Relaxed point defects in WIrSi (Pnma)

Each is one defect in a periodic cell, named by the atoms that it adds and removes. Nearby atoms may have rearranged, and its site needn't be the most stable one. Unless it was free, the lattice is the bulk crystal's, which may come from another functional.

One interstitial H atom (HIr8Si8W8, net moment 1.6 μB), relaxed in r2SCAN with the lattice free:
25
Lattice="12.4612 0 0 18.6918 3.859 -0.0001 18.6923 0.0001 7.0871" pbc="T T T"
Ir 7.121 0.941 0.446
Ir 13.352 0.945 0.446
Si 10.977 0.939 0.878
Si 17.208 0.947 0.878
W 27.848 2.872 1.148
W 21.614 2.872 1.15
W 24.724 2.872 2.341
W 30.956 2.872 2.356
Si 14.077 0.934 2.665
Si 20.307 0.952 2.664
Ir 16.467 0.935 3.084
Ir 22.697 0.951 3.083
Ir 27.142 2.872 4.002
Ir 33.331 2.873 3.995
H 25.059 2.872 4.143
Si 29.513 2.872 4.396
Si 35.657 2.873 4.427
W 25.08 0.925 4.691
W 18.85 0.961 4.691
W 21.959 0.937 5.932
W 28.189 0.949 5.931
Si 32.594 2.873 6.191
Si 38.828 2.873 6.203
Ir 36.451 2.873 6.611
Ir 42.682 2.873 6.614
